Relaxed structures from a DFT study of the aqueous equilibrium [Zn(HO2)(H2O)5]⁺ + HO2⁻ ⇌ [Zn(HO2)2(H2O)3] + 2 H2O; ligand, in any protonation state: peroxide

They can include metastable forms and fragments. Learned potentials proposed many of the starting structures.

A dissolved species (8 H, 7 O and 1 Zn atoms, singlet), relaxed in B3LYP-D4 in a continuum of water:
16
pbc="F F F"
Zn 0.038 0.221 0.012
O -2.408 1.41 -0.881
O -1.547 1.358 0.302
O 1.927 0.367 -0.537
O 2.826 0.456 0.616
O -0.412 -1.804 0.465
O -0.523 -0.002 -2.103
O 0.624 0.597 2.097
H 0.059 -2.443 -0.096
H -0.74 -0.915 -2.35
H 1.591 0.531 1.91
H -2.37 2.349 -1.132
H 3.257 -0.416 0.621
H -1.352 -2.03 0.373
H -1.389 0.461 -1.99
H 0.418 -0.139 2.694

A dissolved species (10 H, 8 O and 1 Zn atoms, singlet), relaxed in B3LYP-D4 in a continuum of water:
19
pbc="F F F"
Zn -0.147 -0.097 0.242
O 1.558 -2.374 0.648
O 1.387 -1.007 1.15
O -0.948 2.212 -1.129
O -1.594 0.981 -0.643
O 1.079 0.46 -1.613
O 0.507 1.823 1.201
O -1.523 -0.509 1.928
O -0.713 -2.011 -0.689
H -1.439 -1.41 2.278
H 0.109 -2.464 -0.376
H 1.467 1.961 1.171
H 1.973 0.765 -1.396
H 2.345 -2.302 0.08
H -1.665 2.652 -1.616
H -2.458 -0.419 1.683
H 0.138 2.444 0.543
H -0.642 -1.979 -1.656
H 0.568 1.275 -1.803

A dissolved species (6 H, 6 O and 1 Zn atoms, singlet), relaxed in B3LYP-D4 in a continuum of water:
13
pbc="F F F"
Zn 0.066 0.568 -0.287
O -0.618 0.713 -2.095
O -1.855 -0.07 -2.179
O 0.911 1.966 0.759
O 1.965 1.351 1.57
O -1.64 -0.326 0.512
O 1.541 -0.861 0.074
H -1.502 -1.179 0.957
H 1.237 -1.708 0.441
H 1.563 1.32 2.456
H -1.576 -0.858 -2.676
H 2.007 -0.392 0.803
H -2.099 -0.525 -0.335

A dissolved species (8 H, 7 O and 1 Zn atoms, singlet), relaxed in B3LYP-D4 in a continuum of water:
16
pbc="F F F"
Zn 0.109 -0.003 -0.062
O -2.187 0.55 0.543
O -2.798 0.858 -0.731
O 1.961 0.892 1.876
O 0.531 1 1.571
O 2.133 -0.673 -0.282
O -0.512 -1.956 0.386
O -0.498 0.623 -1.788
H -0.415 -0.069 -2.46
H 2.483 -0.15 0.479
H -1.465 -2.103 0.271
H -1.964 0.796 -1.33
H 2.278 1.801 1.736
H -0.074 -2.655 -0.128
H 2.58 -0.329 -1.072
H -2.161 1.416 0.99

A dissolved species (8 H, 7 O and 1 Zn atoms, singlet), relaxed in B3LYP-D4 in a continuum of water:
16
pbc="F F F"
Zn -0.023 0.267 -0.2
O -1.251 1.547 2.377
O -0.461 0.344 2.237
O 2.511 -0.869 -0.742
O 1.767 -0.287 0.379
O -1.477 -1.24 -0.131
O -0.997 1.931 -0.124
O 0.444 -0.106 -2.255
H 0.388 0.588 2.649
H 2.518 -1.817 -0.525
H -1.292 -2.026 -0.672
H -1.655 -1.576 0.764
H -0.436 2.681 -0.371
H -1.222 1.876 1.402
H -0.118 -0.756 -2.706
H 1.305 -0.558 -2.082

A dissolved species (10 H, 8 O and 1 Zn atoms, singlet), relaxed in B3LYP-D4 in a continuum of water:
19
pbc="F F F"
Zn 0.101 0.138 0.153
O -0.121 1.242 1.838
O -1.342 0.856 2.556
O 2.073 0.539 -0.093
O 2.523 0.167 -1.44
O 0.498 -1.776 1.245
O 0.14 -0.955 -1.751
O -0.648 1.803 -1.149
O -1.981 -0.517 0.376
H -1.012 0.258 3.249
H 2.59 1.024 -1.895
H -0.085 -2.507 0.983
H 1.397 -2.098 1.074
H 0.139 -1.915 -1.614
H 1.081 -0.713 -1.938
H -0.111 1.928 -1.948
H -0.581 2.645 -0.67
H -2.09 -0.077 1.255
H -2.571 -0.042 -0.23

A dissolved species (6 H, 6 O and 1 Zn atoms, singlet), relaxed in B3LYP-D4 in a continuum of water:
13
pbc="F F F"
Zn 0.466 -0.121 0.195
O -0.923 1.173 2.478
O -1.274 0.1 1.573
O 0.75 -2.004 -0.098
O 0.189 -2.343 -1.409
O 1.29 1.28 1.183
O -0.463 0.28 -1.606
H -0.02 0.913 -2.194
H 1.442 2.06 0.629
H -2.051 0.454 1.098
H -0.012 1.422 2.087
H -0.373 -0.606 -2.025
H 0.979 -2.609 -1.911

A dissolved species with 12 outer waters (32 H, 19 O and 1 Zn atoms, singlet), relaxed in B3LYP-D4 in a continuum of water:
52
pbc="F F F"
Zn -0.458 -0.464 -0.164
O -2.262 0.007 1.403
O -3.396 0.12 0.512
O 2.067 0.318 0.987
O 0.636 0.474 1.219
O 1.329 -0.943 -1.23
O -0.999 -2.408 -0.02
O -1.684 0.503 -1.33
H -1.672 0.14 -2.238
H 1.934 -0.497 -0.588
H -1.935 -2.585 0.251
H -2.9 0.296 -0.367
H 2.346 1.233 0.725
H -0.391 -3.024 0.484
H 1.411 -0.452 -2.093
H -2.243 0.906 1.851
O -2.245 2.413 2.524
H -1.429 2.791 2.107
H -2.054 2.381 3.474
O -1.081 3.022 -1.408
H -1.836 3.54 -1.721
H -1.37 2.046 -1.412
O 0.135 -0.556 3.599
H 0.312 -0.146 2.701
H -0.795 -0.826 3.563
O 1.445 2.926 -2.465
H 1.967 2.925 -1.634
H 0.512 3.038 -2.156
O 1.37 0.461 -3.502
H 2.083 0.344 -4.146
H 1.443 1.401 -3.166
O 2.299 -3.541 -1.123
H 1.994 -2.61 -1.232
H 3.264 -3.483 -1.047
O 0.003 3.075 1.12
H 0.227 2.103 1.172
H -0.428 3.168 0.236
O 2.574 2.884 0.135
H 3.303 3.427 0.471
H 1.753 3.231 0.557
O 1.718 -2.773 3.403
H 1.154 -1.963 3.507
H 2.622 -2.437 3.307
O -3.664 -2.631 0.471
H -3.751 -1.649 0.497
H -3.923 -2.93 1.356
O 0.766 -4.012 1.135
H 1.16 -3.57 1.927
H 1.429 -3.916 0.412
O -1.236 -0.353 -4.019
H -1.213 -1.316 -4.119
H -0.292 -0.088 -3.924

A dissolved species with 12 outer waters (32 H, 19 O and 1 Zn atoms, singlet), relaxed in B3LYP-D4 in a continuum of water:
52
pbc="F F F"
Zn -0.404 -0.432 -0.027
O -2.857 1.244 0.097
O -1.674 0.843 0.837
O 1.469 -0.425 -0.846
O 2.391 -1.132 0.035
O -1.012 -2.383 0.047
O -1.063 -0.229 -2.079
O 0.661 -0.264 1.853
H -0.227 -2.979 -0.047
H -0.564 -0.899 -2.6
H 1.521 -0.649 1.584
H -2.562 2.076 -0.369
H 3.286 -0.791 -0.255
H -1.561 -2.678 0.822
H -2.027 -0.455 -2.133
H 0.349 -0.74 2.662
O 1.785 2.233 -0.757
H 1.186 2.531 -0.033
H 1.729 1.235 -0.748
O 0.927 -1.958 -2.933
H 1.294 -1.38 -2.201
H 1.455 -1.761 -3.72
O 4.783 -0.189 -0.668
H 4.727 0.799 -0.585
H 5.003 -0.354 -1.597
O -2.699 -0.401 2.915
H -2.333 0.126 2.138
H -3.43 0.113 3.288
O -0.422 -1.307 4.122
H -1.312 -0.996 3.827
H -0.49 -2.274 4.143
O -2.707 -2.987 2.04
H -2.351 -3.528 2.761
H -2.809 -2.081 2.424
O -1.941 3.527 -1.042
H -1.337 3.699 -0.291
H -1.339 3.167 -1.741
O 4.45 2.505 -0.402
H 4.641 2.793 0.504
H 3.459 2.499 -0.472
O 1.345 -3.622 -0.529
H 1.228 -3.477 -1.486
H 1.859 -2.827 -0.256
O -0.142 3.027 1.091
H -0.718 2.212 1.118
H 0.046 3.258 2.012
O -3.686 -0.637 -1.676
H -4.324 -0.233 -2.283
H -3.507 0.054 -0.989
O -0.172 2.328 -2.773
H 0.593 2.38 -2.154
H -0.517 1.419 -2.628

A dissolved species with 12 outer waters (34 H, 20 O and 1 Zn atoms, singlet), relaxed in B3LYP-D4 in a continuum of water:
55
pbc="F F F"
Zn -0.676 -0.282 -0.631
O -2.701 0.647 0.175
O -3.521 0.798 -1.008
O 1.293 0.002 1.395
O -0.096 -0.45 1.316
O 1.239 -1.157 -1.141
O -1.638 -2.222 -0.567
O -1.489 0.148 -2.402
H -1.729 -0.685 -2.834
H 1.789 -0.811 -0.413
H -2.626 -2.166 -0.59
H -2.813 0.608 -1.727
H 1.504 -0.119 2.358
H -1.397 -2.697 0.251
H 1.665 -0.86 -2
H -2.477 1.602 0.417
O 0.277 1.746 -0.418
H 0.931 1.512 0.272
H 0.771 2.185 -1.156
O -1.87 3.085 0.668
H -1.005 2.791 0.302
H -1.72 3.178 1.642
O -1.495 3.175 3.384
H -1.274 2.214 3.52
H -0.693 3.658 3.633
O -1.013 0.527 3.617
H -0.789 0.194 2.702
H -0.186 0.343 4.101
O -0.124 -3.051 1.763
H -0.064 -2.057 1.63
H 0.482 -3.424 1.083
O 1.655 -0.42 4.065
H 2.498 -0.21 4.494
H 1.52 -1.396 4.186
O 2.301 -0.378 -3.449
H 2.984 0.287 -3.2
H 1.565 0.162 -3.819
O 1.511 2.93 -2.528
H 0.986 2.441 -3.217
H 1.315 3.871 -2.649
O 0.149 1.243 -4.09
H -0.542 0.841 -3.461
H -0.3 1.425 -4.928
O 1.128 -3.082 4.17
H 0.639 -3.15 3.306
H 0.476 -3.311 4.85
O 3.961 1.689 -2.587
H 3.166 2.274 -2.573
H 4.542 2.068 -3.264
O 1.422 -3.841 -0.43
H 1.403 -2.919 -0.779
H 2.36 -4.034 -0.285
O -4.336 -1.837 -0.722
H -4.728 -2.212 -1.525
H -4.233 -0.875 -0.909
